Relaxed crystal structures

Ca2MgPt7P3 (I-4m2), relaxed in r2SCAN:
{"group": "I-4m2", "cell": {"a": 4.031, "c": 26.885}, "sites": [["Ca", "4e", 0, 0, 0.1657], ["Mg", "2a", 0, 0, 0], ["Pt", "2b", 0, 0, 0.5], ["Pt", "4e", 0, 0, 0.2926], ["Pt", "4f", 0, 0.5, 0.0735], ["Pt", "4f", 0, 0.5, 0.575], ["P", "2c", 0, 0.5, 0.25], ["P", "4e", 0, 0, 0.3775]]}

Pt2GaP (Pmn21), relaxed in r2SCAN:
{"group": "Pmn2_1", "cell": {"a": 3.629, "b": 5.802, "c": 5.951}, "sites": [["Pt", "2a", 0, 0.7277, 0.195], ["Pt", "2a", 0, 0.2543, 0.3047], ["Ga", "2a", 0, 0.9513, 0.5978], ["P", "2a", 0, 0.4144, 0.9282]]}

Au2TlP2 (Cmcm), relaxed in r2SCAN:
{"group": "Cmcm", "cell": {"a": 3.281, "b": 11.371, "c": 11.471}, "sites": [["Au", "4a", 0, 0, 0], ["Au", "4c", 0, 0.2263, 0.25], ["Tl", "4c", 0, 0.9539, 0.25], ["P", "8f", 0, 0.2026, 0.0453]]}

CuAuTlP2 (Cmcm), relaxed in r2SCAN:
{"group": "Cmcm", "cell": {"a": 3.285, "b": 11.249, "c": 10.871}, "sites": [["Au", "4a", 0, 0, 0], ["Cu", "4c", 0, 0.2232, 0.25], ["Tl", "4c", 0, 0.4717, 0.25], ["P", "8f", 0, 0.2038, 0.0488]]}

PdAuPbP2 (Cmcm), relaxed in r2SCAN:
{"group": "Cmcm", "cell": {"a": 3.252, "b": 11.055, "c": 11.409}, "sites": [["Au", "4a", 0, 0, 0], ["Pd", "4c", 0, 0.2192, 0.25], ["Pb", "4c", 0, 0.4744, 0.25], ["P", "8f", 0, 0.2062, 0.0483]]}

CuAu5Tl3As4P2 (P21/m), relaxed in r2SCAN:
{"group": "P2_1/m", "cell": {"a": 6.072, "b": 11.474, "c": 10.338, "beta": 106.27}, "sites": [["Au", "2a", 0, 0, 0], ["Au", "4f", 0.0189, 0.0087, 0.3424], ["Cu", "2e", 0.4547, 0.25, 0.0045], ["Au", "2e", 0.4525, 0.25, 0.4394], ["Au", "2e", 0.4407, 0.25, 0.7416], ["Tl", "2e", 0.9195, 0.25, 0.1648], ["Tl", "2e", 0.9616, 0.25, 0.5067], ["Tl", "2e", 0.9505, 0.25, 0.837], ["As", "4f", 0.401, 0.0614, 0.061], ["P", "4f", 0.4108, 0.0491, 0.4099], ["As", "4f", 0.3918, 0.0374, 0.7292]]}

LiCu2P (P-3m1), relaxed in LDA:
{"group": "P-3m1", "cell": {"a": 3.926, "c": 7.332}, "sites": [["Cu", "2c", 0, 0, 0.2215], ["Cu", "2d", "1/3", "2/3", 0.9328], ["Li", "2d", "1/3", "2/3", 0.5918], ["P", "2d", "1/3", "2/3", 0.2465]]}

PdAu19Tl9PbAs4P16 (Pm), relaxed in r2SCAN:
{"group": "Pm", "cell": {"a": 5.978, "b": 11.394, "c": 16.718, "beta": 105.95}, "sites": [["Au", "2c", 0, 0.252, 0], ["Au", "2c", -0.0075, 0.2509, 0.1914], ["Au", "2c", 0.0028, 0.2509, 0.8049], ["Au", "2c", 0.9668, 0.2532, 0.3899], ["Au", "2c", 0.0212, 0.2449, 0.6061], ["Au", "1a", 0.4546, 0, 0.6572], ["Au", "1a", 0.4398, 0, 0.8479], ["Au", "1a", 0.4397, 0, 0.0422], ["Au", "1a", 0.4313, 0, 0.2364], ["Au", "1a", 0.4265, 0, 0.4297], ["Pd", "1b", 0.5586, 0.5, 0.3351], ["Au", "1b", 0.5498, 0.5, 0.151], ["Au", "1b", 0.5591, 0.5, 0.9578], ["Au", "1b", 0.5629, 0.5, 0.7604], ["Au", "1b", 0.5509, 0.5, 0.5641], ["Tl", "1a", 0.9635, 0, 0.7], ["Tl", "1a", 0.9506, 0, 0.8987], ["Tl", "1a", 0.9471, 0, 0.0928], ["Tl", "1a", 0.9393, 0, 0.2885], ["Tl", "1a", 0.9433, 0, 0.4927], ["Tl", "1b", 0.0684, 0.5, 0.2988], ["Pb", "1b", 0.0391, 0.5, 0.1006], ["Tl", "1b", 0.0534, 0.5, 0.906], ["Tl", "1b", 0.0507, 0.5, 0.7032], ["Tl", "1b", 0.011, 0.5, 0.4899], ["P", "2c", 0.4145, 0.2027, 0.6484], ["P", "2c", 0.4038, 0.2064, 0.8428], ["P", "2c", 0.4007, 0.2062, 0.0378], ["P", "2c", 0.3935, 0.2055, 0.2335], ["As", "2c", 0.3807, 0.2092, 0.4315], ["P", "2c", 0.5762, 0.301, 0.3473], ["P", "2c", 0.5899, 0.2938, 0.1551], ["P", "2c", 0.5974, 0.2941, 0.9598], ["P", "2c", 0.6014, 0.2939, 0.7642], ["As", "2c", 0.6084, 0.2915, 0.5628]]}

NiAu26HgTl14As4P24 (Pm), relaxed in r2SCAN:
{"group": "Pm", "cell": {"a": 5.97, "b": 11.307, "c": 23.416, "beta": 106.02}, "sites": [["Au", "2c", 0, 0.2504, 0], ["Au", "2c", 0.995, 0.2481, 0.1398], ["Au", "2c", 0.0139, 0.2511, 0.581], ["Au", "2c", 0.9619, 0.2664, 0.2838], ["Au", "2c", 0.0256, 0.2462, 0.4391], ["Au", "2c", 0.0099, 0.2504, 0.7209], ["Au", "2c", 0.0051, 0.2507, 0.8606], ["Au", "1a", 0.4679, 0, 0.4805], ["Au", "1a", 0.4524, 0, 0.6124], ["Au", "1a", 0.4377, 0, 0.0333], ["Au", "1a", 0.4389, 0, 0.1686], ["Hg", "1a", 0.6222, 0, 0.2979], ["Au", "1a", 0.4484, 0, 0.751], ["Au", "1a", 0.4438, 0, 0.8918], ["Ni", "1b", 0.5321, 0.5, 0.2335], ["Au", "1b", 0.5608, 0.5, 0.1147], ["Au", "1b", 0.571, 0.5, 0.6905], ["Au", "1b", 0.5732, 0.5, 0.5511], ["Au", "1b", 0.5638, 0.5, 0.4098], ["Au", "1b", 0.5652, 0.5, 0.8298], ["Au", "1b", 0.5619, 0.5, 0.9716], ["Tl", "1a", 0.965, 0, 0.4998], ["Tl", "1a", 0.9633, 0, 0.6426], ["Tl", "1a", 0.9474, 0, 0.0633], ["Tl", "1a", 0.9586, 0, 0.209], ["Tl", "1a", 1.11, 0, 0.3634], ["Tl", "1a", 0.9579, 0, 0.783], ["Tl", "1a", 0.9523, 0, 0.9226], ["Tl", "1b", 0.0755, 0.5, 0.223], ["Tl", "1b", 0.0463, 0.5, 0.0775], ["Tl", "1b", 0.0609, 0.5, 0.6527], ["Tl", "1b", 0.0595, 0.5, 0.508], ["Tl", "1b", 0.0302, 0.5, 0.3609], ["Tl", "1b", 0.0556, 0.5, 0.7946], ["Tl", "1b", 0.0519, 0.5, 0.9355], ["P", "2c", 0.4221, 0.2046, 0.4703], ["P", "2c", 0.4154, 0.2069, 0.6092], ["P", "2c", 0.4012, 0.2068, 0.0293], ["P", "2c", 0.3991, 0.2081, 0.1702], ["As", "2c", 0.3729, 0.2053, 0.3099], ["P", "2c", 0.4109, 0.2065, 0.749], ["P", "2c", 0.4063, 0.2067, 0.8891], ["P", "2c", 0.5657, 0.3145, 0.251], ["P", "2c", 0.5935, 0.2932, 0.1136], ["P", "2c", 0.6087, 0.2938, 0.6932], ["P", "2c", 0.6126, 0.2944, 0.5529], ["As", "2c", 0.6081, 0.2882, 0.4052], ["P", "2c", 0.6036, 0.2935, 0.833], ["P", "2c", 0.5984, 0.2933, 0.9731]]}

NiAu30ZnTl16As4P28 (Pm), relaxed in r2SCAN:
{"group": "Pm", "cell": {"a": 5.965, "b": 11.303, "c": 26.613, "beta": 106.09}, "sites": [["Au", "2c", 0, 0.2494, 0], ["Au", "2c", 0.9916, 0.2531, 0.1231], ["Au", "2c", 0.0075, 0.251, 0.5076], ["Au", "2c", 0.9628, 0.2586, 0.2488], ["Au", "2c", 0.0213, 0.2441, 0.3819], ["Au", "2c", 0.0056, 0.2504, 0.6305], ["Au", "2c", 0.0034, 0.2495, 0.7539], ["Au", "2c", 0.0021, 0.2499, 0.8779], ["Au", "1a", 0.4577, 0, 0.4154], ["Au", "1a", 0.447, 0, 0.5355], ["Au", "1a", 0.44, 0, 0.0304], ["Au", "1a", 0.4332, 0, 0.152], ["Au", "1a", 0.426, 0, 0.2704], ["Au", "1a", 0.4449, 0, 0.658], ["Au", "1a", 0.4428, 0, 0.78], ["Au", "1a", 0.4412, 0, 0.9047], ["Ni", "1b", 0.5395, 0.5, 0.2183], ["Zn", "1b", 0.5361, 0.5, 0.1279], ["Au", "1b", 0.5665, 0.5, 0.6037], ["Au", "1b", 0.5654, 0.5, 0.4804], ["Au", "1b", 0.5493, 0.5, 0.3477], ["Au", "1b", 0.5635, 0.5, 0.7276], ["Au", "1b", 0.5636, 0.5, 0.851], ["Au", "1b", 0.5642, 0.5, 0.9712], ["Tl", "1a", 0.9654, 0, 0.4405], ["Tl", "1a", 0.9575, 0, 0.565], ["Tl", "1a", 0.9505, 0, 0.063], ["Tl", "1a", 0.939, 0, 0.1862], ["Tl", "1a", 0.9433, 0, 0.3118], ["Tl", "1a", 0.9551, 0, 0.6891], ["Tl", "1a", 0.9535, 0, 0.8137], ["Tl", "1a", 0.9535, 0, 0.9386], ["Tl", "1b", 0.0788, 0.5, 0.1914], ["Tl", "1b", 0.0394, 0.5, 0.0639], ["Tl", "1b", 0.0572, 0.5, 0.5683], ["Tl", "1b", 0.0515, 0.5, 0.4402], ["Tl", "1b", 0.0203, 0.5, 0.3114], ["Tl", "1b", 0.054, 0.5, 0.6933], ["Tl", "1b", 0.0549, 0.5, 0.817], ["Tl", "1b", 0.054, 0.5, 0.9407], ["P", "2c", 0.4157, 0.2035, 0.4095], ["P", "2c", 0.4093, 0.207, 0.5322], ["P", "2c", 0.4023, 0.2081, 0.0263], ["P", "2c", 0.3965, 0.209, 0.1491], ["As", "2c", 0.3773, 0.2103, 0.2723], ["P", "2c", 0.4071, 0.2066, 0.6554], ["P", "2c", 0.4056, 0.2065, 0.7788], ["P", "2c", 0.4039, 0.2068, 0.9024], ["P", "2c", 0.5725, 0.3123, 0.221], ["P", "2c", 0.5888, 0.3, 0.0999], ["P", "2c", 0.6041, 0.2937, 0.6061], ["P", "2c", 0.6054, 0.2938, 0.4824], ["As", "2c", 0.6081, 0.2905, 0.3548], ["P", "2c", 0.6016, 0.2933, 0.7295], ["P", "2c", 0.6004, 0.2935, 0.8529], ["P", "2c", 0.5987, 0.2934, 0.9763]]}

PdAu10ZnTl6As4P8 (Pm), relaxed in LDA:
{"group": "Pm", "cell": {"a": 5.92, "b": 11.26, "c": 9.796, "beta": 105.93}, "sites": [["Au", "2c", 0.992, 0.2571, 0.322], ["Au", "2c", 0.9645, 0.255, 0.6493], ["Au", "2c", 0.0302, 0.2381, -0.0203], ["Au", "1a", 0.4319, 0, 0.3881], ["Au", "1a", 0.4147, 0, 0.6923], ["Au", "1a", 0.4757, 0, 0.0936], ["Pd", "1b", 0.5503, 0.5, 0.5792], ["Zn", "1b", 0.5042, 0.5, 0.3164], ["Au", "1b", 0.5705, 0.5, 0.8864], ["Tl", "1a", 0.9387, 0, 0.4564], ["Tl", "1a", 0.9284, 0, 0.7888], ["Tl", "1a", 0.974, 0, 0.1295], ["Tl", "1b", 0.0644, 0.5, 0.4757], ["Tl", "1b", 0.0546, 0.5, 0.8027], ["Tl", "1b", 0.0292, 0.5, 0.1295], ["P", "2c", 0.3917, 0.2069, 0.3819], ["As", "2c", 0.375, 0.2076, 0.711], ["P", "2c", 0.4237, 0.2028, 0.0654], ["P", "2c", 0.574, 0.3013, 0.5751], ["P", "2c", 0.5906, 0.3032, 0.2573], ["As", "2c", 0.623, 0.2913, 0.9231]]}

NiAu11Tl5GeAs4P8 (Pm), relaxed in LDA:
{"group": "Pm", "cell": {"a": 5.913, "b": 11.16, "c": 9.794, "beta": 108.79}, "sites": [["Au", "2c", 0.992, 0.2396, 0.322], ["Au", "2c", 0.8931, 0.3066, 0.6975], ["Au", "2c", -0.0136, 0.2408, 1.0061], ["Au", "1a", 0.4707, 0, 0.4515], ["Au", "1a", 0.3273, 0, 0.7179], ["Au", "1a", 0.4326, 0, 0.1206], ["Ni", "1b", 0.3202, 0.5, 0.504], ["Au", "1b", 0.5606, 0.5, 0.3054], ["Au", "1b", 0.5736, 0.5, 1.0061], ["Tl", "1a", 0.9399, 0, 0.4393], ["Tl", "1a", 0.8445, 0, 0.7663], ["Tl", "1a", 0.9142, 0, 0.1112], ["Ge", "1b", -0.0284, 0.5, 0.558], ["Tl", "1b", 0.0616, 0.5, 0.9138], ["Tl", "1b", 0.0369, 0.5, 0.2362], ["P", "2c", 0.4032, 0.2041, 0.4194], ["As", "2c", 0.2853, 0.2186, 0.7235], ["P", "2c", 0.3884, 0.2038, 0.0925], ["P", "2c", 0.4813, 0.3353, 0.5945], ["P", "2c", 0.5965, 0.2932, 0.2905], ["As", "2c", 0.5709, 0.2902, 0.9454]]}

PdAu19Tl9PbSb4P16 (Pm), relaxed in r2SCAN:
{"group": "Pm", "cell": {"a": 5.99, "b": 11.305, "c": 17.348, "beta": 96.09}, "sites": [["Au", "2c", 0, 0.2524, 0], ["Au", "2c", -0.0998, 0.2508, 0.1775], ["Au", "2c", 0.0982, 0.2508, 0.8169], ["Au", "2c", 0.8033, 0.2488, 0.3564], ["Au", "2c", 0.1978, 0.246, 0.6341], ["Au", "1a", 0.6024, 0, 0.6838], ["Au", "1a", 0.512, 0, 0.8571], ["Au", "1a", 0.4127, 0, 0.0372], ["Au", "1a", 0.3176, 0, 0.2167], ["Au", "1a", 0.2256, 0, 0.4251], ["Pd", "1b", 0.4111, 0.5, 0.3104], ["Au", "1b", 0.4759, 0.5, 0.1388], ["Au", "1b", 0.588, 0.5, 0.9618], ["Au", "1b", 0.6806, 0.5, 0.7782], ["Au", "1b", 0.7771, 0.5, 0.5757], ["Tl", "1a", 1.0946, 0, 0.6976], ["Tl", "1a", 1.0021, 0, 0.9019], ["Tl", "1a", 0.89, 0, 0.0966], ["Tl", "1a", 0.8035, 0, 0.2901], ["Tl", "1a", 0.7068, 0, 0.4835], ["Tl", "1b", -0.0727, 0.5, 0.3034], ["Pb", "1b", -0.0153, 0.5, 0.1057], ["Tl", "1b", 0.1046, 0.5, 0.9098], ["Tl", "1b", 0.1956, 0.5, 0.6958], ["Tl", "1b", 0.3505, 0.5, 0.4782], ["P", "2c", 0.5765, 0.206, 0.6707], ["P", "2c", 0.4821, 0.2081, 0.852], ["P", "2c", 0.3822, 0.2071, 0.0336], ["P", "2c", 0.2814, 0.2069, 0.2179], ["Sb", "2c", 0.2059, 0.23, 0.4314], ["P", "2c", 0.4259, 0.297, 0.3228], ["P", "2c", 0.5135, 0.2926, 0.1433], ["P", "2c", 0.6184, 0.2933, 0.9615], ["P", "2c", 0.7168, 0.2927, 0.7779], ["Sb", "2c", 0.7955, 0.269, 0.5616]]}

NiAu31Tl15PbSb4P28 (Pm), relaxed in r2SCAN:
{"group": "Pm", "cell": {"a": 5.974, "b": 11.284, "c": 27.038, "beta": 99.73}, "sites": [["Au", "2c", 0, 0.2497, 0], ["Au", "2c", 0.9376, 0.2492, 0.1172], ["Au", "2c", 0.2571, 0.2502, 0.5274], ["Au", "2c", 0.8664, 0.2653, 0.2329], ["Au", "2c", 0.3158, 0.247, 0.4097], ["Au", "2c", 0.193, 0.2502, 0.6457], ["Au", "2c", 0.1298, 0.2497, 0.7632], ["Au", "2c", 0.0644, 0.2506, 0.8817], ["Au", "1a", 0.7289, 0, 0.4424], ["Au", "1a", 0.6825, 0, 0.5548], ["Au", "1a", 0.4222, 0, 0.0264], ["Au", "1a", 0.367, 0, 0.1464], ["Au", "1a", 0.307, 0, 0.2667], ["Au", "1a", 0.6146, 0, 0.6695], ["Au", "1a", 0.5542, 0, 0.7882], ["Au", "1a", 0.4879, 0, 0.9081], ["Ni", "1b", 0.4493, 0.5, 0.1986], ["Au", "1b", 0.5113, 0.5, 0.0947], ["Au", "1b", 0.7732, 0.5, 0.6196], ["Au", "1b", 0.8293, 0.5, 0.502], ["Au", "1b", 0.8815, 0.5, 0.3711], ["Au", "1b", 0.7066, 0.5, 0.7369], ["Au", "1b", 0.6389, 0.5, 0.8558], ["Au", "1b", 0.5765, 0.5, 0.9766], ["Tl", "1a", 0.2188, 0, 0.4439], ["Tl", "1a", 0.1813, 0, 0.5739], ["Tl", "1a", 0.9104, 0, 0.0681], ["Tl", "1a", 0.8588, 0, 0.1948], ["Tl", "1a", 0.7799, 0, 0.3178], ["Tl", "1a", 0.1122, 0, 0.6988], ["Tl", "1a", 0.0487, 0, 0.8211], ["Tl", "1a", 0.9812, 0, 0.9431], ["Pb", "1b", 0.0101, 0.5, 0.197], ["Tl", "1b", 0.0131, 0.5, 0.0718], ["Tl", "1b", 0.2863, 0.5, 0.5779], ["Tl", "1b", 0.3412, 0.5, 0.4453], ["Tl", "1b", 0.43, 0.5, 0.3108], ["Tl", "1b", 0.2126, 0.5, 0.7034], ["Tl", "1b", 0.143, 0.5, 0.8252], ["Tl", "1b", 0.079, 0.5, 0.9479], ["P", "2c", 0.7023, 0.2063, 0.4336], ["P", "2c", 0.6486, 0.2077, 0.5512], ["P", "2c", 0.3895, 0.2069, 0.0233], ["P", "2c", 0.3286, 0.2079, 0.1431], ["Sb", "2c", 0.2863, 0.23, 0.2784], ["P", "2c", 0.5815, 0.2067, 0.6691], ["P", "2c", 0.5187, 0.2069, 0.787], ["P", "2c", 0.4534, 0.2071, 0.9052], ["P", "2c", 0.4796, 0.3113, 0.2091], ["P", "2c", 0.545, 0.2921, 0.0942], ["P", "2c", 0.8042, 0.2932, 0.622], ["P", "2c", 0.8671, 0.2927, 0.5026], ["Sb", "2c", 0.8991, 0.2692, 0.3623], ["P", "2c", 0.741, 0.2932, 0.7399], ["P", "2c", 0.6752, 0.2931, 0.858], ["P", "2c", 0.6112, 0.2931, 0.9762]]}

NiAu31Tl15PbSb4P28 (Pm), relaxed in LDA:
{"group": "Pm", "cell": {"a": 5.887, "b": 11.086, "c": 25.6, "beta": 99.51}, "sites": [["Au", "2c", 0, 0.25, 0], ["Au", "2c", 0.9373, 0.258, 0.1207], ["Au", "2c", 0.2712, 0.2437, 0.5103], ["Au", "2c", 0.9087, 0.2207, 0.2316], ["Au", "2c", 0.3007, 0.2755, 0.3942], ["Au", "2c", 0.2, 0.2513, 0.6361], ["Au", "2c", 0.1341, 0.2507, 0.7566], ["Au", "2c", 0.0694, 0.2497, 0.8772], ["Au", "1a", 0.7069, 0, 0.4254], ["Au", "1a", 0.7019, 0, 0.5426], ["Au", "1a", 0.4294, 0, 0.0262], ["Au", "1a", 0.3342, 0, 0.1506], ["Ni", "1a", 0.127, 0, 0.2413], ["Au", "1a", 0.6265, 0, 0.6597], ["Au", "1a", 0.5617, 0, 0.7823], ["Au", "1a", 0.4986, 0, 0.9045], ["Au", "1b", 0.4816, 0.5, 0.2127], ["Au", "1b", 0.5057, 0.5, 0.095], ["Au", "1b", 0.7711, 0.5, 0.6096], ["Au", "1b", 0.8661, 0.5, 0.4892], ["Au", "1b", 1.0221, 0.5, 0.3806], ["Au", "1b", 0.7049, 0.5, 0.7293], ["Au", "1b", 0.642, 0.5, 0.8505], ["Au", "1b", 0.5734, 0.5, 0.9759], ["Tl", "1a", 0.2034, 0, 0.4268], ["Tl", "1a", 0.1979, 0, 0.5598], ["Tl", "1a", 0.9279, 0, 0.0504], ["Tl", "1a", 0.8074, 0, 0.1622], ["Tl", "1a", 0.7983, 0, 0.3044], ["Tl", "1a", 0.1229, 0, 0.6842], ["Tl", "1a", 0.0568, 0, 0.8067], ["Tl", "1a", 0.9955, 0, 0.9288], ["Pb", "1b", 0.9774, 0.5, 0.2014], ["Tl", "1b", 0.0113, 0.5, 0.0733], ["Tl", "1b", 0.2753, 0.5, 0.5822], ["Tl", "1b", 0.387, 0.5, 0.4655], ["Tl", "1b", 0.4691, 0.5, 0.329], ["Tl", "1b", 0.2092, 0.5, 0.7044], ["Tl", "1b", 0.1468, 0.5, 0.8261], ["Tl", "1b", 0.0766, 0.5, 0.9489], ["P", "2c", 0.681, 0.2092, 0.4171], ["P", "2c", 0.662, 0.2068, 0.5377], ["P", "2c", 0.3882, 0.2061, 0.0233], ["P", "2c", 0.3236, 0.2096, 0.1474], ["Sb", "2c", 0.3301, 0.172, 0.2867], ["P", "2c", 0.5876, 0.2063, 0.6591], ["P", "2c", 0.5218, 0.2064, 0.7805], ["P", "2c", 0.4574, 0.2066, 0.9019], ["P", "2c", 0.5207, 0.2899, 0.2186], ["P", "2c", 0.5437, 0.293, 0.0966], ["P", "2c", 0.8122, 0.2942, 0.6113], ["P", "2c", 0.8832, 0.2903, 0.4874], ["Sb", "2c", 0.8744, 0.2877, 0.3419], ["P", "2c", 0.7458, 0.2937, 0.7323], ["P", "2c", 0.6814, 0.2935, 0.8536], ["P", "2c", 0.6125, 0.2935, 0.9755]]}

NiAu31Tl15PbSb2As2P28 (Pm), relaxed in LDA:
{"group": "Pm", "cell": {"a": 5.897, "b": 11.19, "c": 26.04, "beta": 106.73}, "sites": [["Au", "2c", 0, 0.2503, 0], ["Au", "2c", 0.9978, 0.2423, 0.1162], ["Au", "2c", -0.0003, 0.251, 0.514], ["Au", "2c", 0.8793, 0.3082, 0.2655], ["Au", "2c", 0.0202, 0.2349, 0.3816], ["Au", "2c", -0.0015, 0.2506, 0.6358], ["Au", "2c", -0.0022, 0.2502, 0.7578], ["Au", "2c", -0.0033, 0.2512, 0.8804], ["Au", "1a", 0.4733, 0, 0.4282], ["Au", "1a", 0.4432, 0, 0.5423], ["Au", "1a", 0.442, 0, 0.0305], ["Au", "1a", 0.4604, 0, 0.1561], ["Au", "1a", 0.3613, 0, 0.2599], ["Au", "1a", 0.4397, 0, 0.6608], ["Au", "1a", 0.441, 0, 0.783], ["Au", "1a", 0.4379, 0, 0.9058], ["Ni", "1b", 0.3657, 0.5, 0.1738], ["Au", "1b", 0.5605, 0.5, 0.0946], ["Au", "1b", 0.5549, 0.5, 0.608], ["Au", "1b", 0.5531, 0.5, 0.4884], ["Au", "1b", 0.5877, 0.5, 0.3757], ["Au", "1b", 0.5544, 0.5, 0.7298], ["Au", "1b", 0.553, 0.5, 0.8546], ["Au", "1b", 0.5628, 0.5, 0.9793], ["Tl", "1a", 0.9661, 0, 0.4351], ["Tl", "1a", 0.9489, 0, 0.5605], ["Tl", "1a", 0.9516, 0, 0.0505], ["Tl", "1a", 0.9443, 0, 0.1696], ["Tl", "1a", 0.8735, 0, 0.2995], ["Tl", "1a", 0.9486, 0, 0.6851], ["Tl", "1a", 0.9499, 0, 0.8084], ["Tl", "1a", 0.9463, 0, 0.9298], ["Pb", "1b", -0.0302, 0.5, 0.198], ["Tl", "1b", 0.0472, 0.5, 0.0736], ["Tl", "1b", 0.0458, 0.5, 0.5825], ["Tl", "1b", 0.0488, 0.5, 0.4615], ["Tl", "1b", 0.075, 0.5, 0.3418], ["Tl", "1b", 0.0452, 0.5, 0.7045], ["Tl", "1b", 0.0438, 0.5, 0.8272], ["Tl", "1b", 0.0526, 0.5, 0.9508], ["P", "2c", 0.4179, 0.2007, 0.4152], ["P", "2c", 0.4009, 0.2057, 0.5372], ["P", "2c", 0.4016, 0.2057, 0.0263], ["P", "2c", 0.4038, 0.2055, 0.1503], ["Sb", "2c", 0.292, 0.2223, 0.2727], ["P", "2c", 0.3993, 0.2057, 0.6593], ["P", "2c", 0.399, 0.2059, 0.7815], ["P", "2c", 0.3975, 0.2059, 0.9038], ["P", "2c", 0.4909, 0.3397, 0.2148], ["P", "2c", 0.6003, 0.2926, 0.1003], ["P", "2c", 0.5967, 0.2946, 0.611], ["P", "2c", 0.5977, 0.2951, 0.4886], ["As", "2c", 0.6098, 0.2894, 0.3603], ["P", "2c", 0.5963, 0.2944, 0.7332], ["P", "2c", 0.5949, 0.2943, 0.8556], ["P", "2c", 0.5985, 0.2938, 0.9777]]}

NiAu31Tl15GeAs4P28 (Pm), relaxed in r2SCAN:
{"group": "Pm", "cell": {"a": 5.972, "b": 11.298, "c": 26.566, "beta": 106.05}, "sites": [["Au", "2c", 0, 0.2495, 0], ["Au", "2c", 0.9949, 0.2482, 0.1234], ["Au", "2c", 0.0222, 0.2504, 0.5059], ["Au", "2c", 0.9724, 0.2801, 0.2396], ["Au", "2c", 0.0377, 0.2438, 0.3801], ["Au", "2c", 0.0181, 0.2505, 0.6295], ["Au", "2c", 0.0145, 0.25, 0.7525], ["Au", "2c", 0.0085, 0.2501, 0.8754], ["Au", "1a", 0.4743, 0, 0.4138], ["Au", "1a", 0.4604, 0, 0.5345], ["Au", "1a", 0.4385, 0, 0.0268], ["Au", "1a", 0.4388, 0, 0.1511], ["Au", "1a", 0.4277, 0, 0.2662], ["Au", "1a", 0.4559, 0, 0.6553], ["Au", "1a", 0.4533, 0, 0.7795], ["Au", "1a", 0.4461, 0, 0.9033], ["Ni", "1b", 0.5033, 0.5, 0.2027], ["Au", "1b", 0.5544, 0.5, 0.0978], ["Au", "1b", 0.5788, 0.5, 0.6027], ["Au", "1b", 0.5824, 0.5, 0.4781], ["Au", "1b", 0.5805, 0.5, 0.3567], ["Au", "1b", 0.577, 0.5, 0.7258], ["Au", "1b", 0.5707, 0.5, 0.8482], ["Au", "1b", 0.5618, 0.5, 0.9739], ["Tl", "1a", 0.982, 0, 0.4377], ["Tl", "1a", 0.9705, 0, 0.563], ["Tl", "1a", 0.9493, 0, 0.0622], ["Tl", "1a", 0.9417, 0, 0.1855], ["Tl", "1a", 0.9436, 0, 0.3076], ["Tl", "1a", 0.9654, 0, 0.6871], ["Tl", "1a", 0.9624, 0, 0.8113], ["Tl", "1a", 0.9566, 0, 0.9365], ["Ge", "1b", 0.1231, 0.5, 0.2013], ["Tl", "1b", 0.0517, 0.5, 0.0819], ["Tl", "1b", 0.0689, 0.5, 0.5702], ["Tl", "1b", 0.0713, 0.5, 0.4415], ["Tl", "1b", 0.0613, 0.5, 0.3128], ["Tl", "1b", 0.0678, 0.5, 0.6957], ["Tl", "1b", 0.0612, 0.5, 0.8216], ["Tl", "1b", 0.0532, 0.5, 0.9509], ["P", "2c", 0.4322, 0.2034, 0.4076], ["P", "2c", 0.4238, 0.207, 0.5306], ["P", "2c", 0.4016, 0.2069, 0.0238], ["P", "2c", 0.3988, 0.2071, 0.1475], ["As", "2c", 0.3799, 0.2127, 0.2693], ["P", "2c", 0.4191, 0.2067, 0.6538], ["P", "2c", 0.4156, 0.2068, 0.7771], ["P", "2c", 0.4093, 0.207, 0.9005], ["P", "2c", 0.5715, 0.3153, 0.2168], ["P", "2c", 0.5929, 0.293, 0.0977], ["P", "2c", 0.617, 0.2938, 0.6047], ["P", "2c", 0.621, 0.2935, 0.4808], ["As", "2c", 0.6237, 0.2895, 0.3527], ["P", "2c", 0.6136, 0.2934, 0.7279], ["P", "2c", 0.6079, 0.2934, 0.8512], ["P", "2c", 0.5992, 0.2932, 0.9747]]}
